Relaxed surfaces of YZrN2 (R-3m)

Miller indices refer to the conventional cell with roughly a = 3.3 Å, c = 16.6 Å. A slab's termination, or an adsorbate's site, needn't be the most stable one. Unless it was free, the lattice is the bulk crystal's, which may come from another functional.

A (10-14) slab with S added as an adsorbate (N16SY8Zr8), relaxed in r2SCAN with the first 16 atoms held:
33
Lattice="6.6514 0 0 0 6.7006 0 0 0 22.5007" pbc="T T F"
Y 1.663 1.736 6.47
Y 4.989 1.736 6.47
N 0 3.539 6.463
N 3.326 3.539 6.463
N 0 6.67 6.514
N 3.326 6.67 6.514
Zr 1.663 5.108 6.628
Zr 4.989 5.108 6.628
N 1.663 5.145 8.707
N 4.989 5.145 8.707
N 1.663 1.661 8.781
N 4.989 1.661 8.781
Zr 0 0.094 8.871
Zr 3.326 0.094 8.871
Y 0 3.362 8.861
Y 3.326 3.362 8.861
N 0 0.136 11.238
N 3.326 0.1 11.193
Zr 1.628 1.688 11.199
Zr 5.023 1.688 11.199
Y 1.629 5.088 11.193
Y 5.022 5.088 11.193
N 0 3.292 11.282
N 3.326 3.327 11.28
N 1.79 1.771 13.321
N 4.862 1.771 13.321
Zr 3.326 3.319 13.384
Y 3.326 0.008 13.573
N 1.64 4.937 13.566
N 5.011 4.937 13.566
Zr 0 3.398 13.698
Y 0 0.141 13.822
S 0 2.068 15.758

A (10-14) slab with S added as an adsorbate (N16SY8Zr8), relaxed in r2SCAN with the first 16 atoms held:
33
Lattice="6.6514 0 0 0 6.7006 0 0 0 22.5007" pbc="T T F"
Y 1.663 1.736 6.47
Y 4.989 1.736 6.47
N 0 3.539 6.463
N 3.326 3.539 6.463
N 0 6.67 6.514
N 3.326 6.67 6.514
Zr 1.663 5.108 6.628
Zr 4.989 5.108 6.628
N 1.663 5.145 8.707
N 4.989 5.145 8.707
N 1.663 1.661 8.781
N 4.989 1.661 8.781
Zr 0 0.094 8.871
Zr 3.326 0.094 8.871
Y 0 3.362 8.861
Y 3.326 3.362 8.861
N 3.328 0.11 11.202
N 6.649 0.11 11.202
Zr 1.663 1.64 11.203
Zr 4.988 1.64 11.193
Y 1.663 5.115 11.206
Y 4.989 5.107 11.171
N 0.017 3.302 11.28
N 3.309 3.301 11.28
N 4.989 1.856 13.317
Zr 3.346 3.344 13.39
Zr 6.633 3.344 13.39
N 4.988 4.802 13.429
N 1.662 1.757 13.46
N 1.662 4.889 13.559
Y 3.379 0 13.889
Y 6.597 0 13.889
S 4.988 0.143 15.91

A (10-14) slab with S added as an adsorbate (N16SY8Zr8), relaxed in RPBE with the first 16 atoms held:
33
Lattice="6.7047 0 0 0 6.7535 0 0 0 22.5577" pbc="T T F"
Y 1.676 1.747 6.477
Y 5.028 1.747 6.477
N 0 3.566 6.455
N 3.352 3.566 6.455
N 0 6.721 6.505
N 3.352 6.721 6.505
Zr 1.676 5.147 6.636
Zr 5.028 5.147 6.636
N 1.676 5.185 8.728
N 5.028 5.185 8.728
N 1.676 1.671 8.805
N 5.028 1.671 8.805
Zr 0 0.093 8.886
Zr 3.352 0.093 8.886
Y 0 3.387 8.878
Y 3.352 3.387 8.878
N 3.352 0.097 11.227
Zr 1.638 1.701 11.239
Zr 5.067 1.701 11.239
Y 1.642 5.127 11.231
Y 5.063 5.127 11.231
N 0 0.137 11.273
N 0 3.318 11.322
N 3.352 3.352 11.316
N 1.812 1.78 13.381
N 4.892 1.78 13.382
Zr 3.352 3.334 13.427
Y 3.352 0.002 13.613
N 1.649 4.976 13.632
N 5.055 4.976 13.632
Zr 0 3.442 13.753
Y 0 0.155 13.884
S 0.001 2.098 15.828

A (10-14) slab with S added as an adsorbate (N16SY8Zr8), relaxed in RPBE with the first 16 atoms held:
33
Lattice="6.7047 0 0 0 6.7535 0 0 0 22.5577" pbc="T T F"
Y 1.676 1.747 6.477
Y 5.028 1.747 6.477
N 0 3.566 6.455
N 3.352 3.566 6.455
N 0 6.721 6.505
N 3.352 6.721 6.505
Zr 1.676 5.147 6.636
Zr 5.028 5.147 6.636
N 1.676 5.185 8.728
N 5.028 5.185 8.728
N 1.676 1.671 8.805
N 5.028 1.671 8.805
Zr 0 0.093 8.886
Zr 3.352 0.093 8.886
Y 0 3.387 8.878
Y 3.352 3.387 8.878
N 0.002 0.11 11.237
N 3.351 0.11 11.238
Zr 1.676 1.648 11.234
Zr 5.029 1.651 11.243
Y 1.676 5.148 11.21
Y 5.028 5.157 11.245
N 3.369 3.327 11.316
N 6.688 3.326 11.317
N 1.676 1.87 13.383
Zr 0.02 3.368 13.433
Zr 3.334 3.367 13.433
N 5.029 1.767 13.525
N 1.676 4.835 13.492
N 5.029 4.922 13.626
Y 0.056 6.749 13.956
Y 3.296 6.749 13.955
S 1.677 0.124 15.993
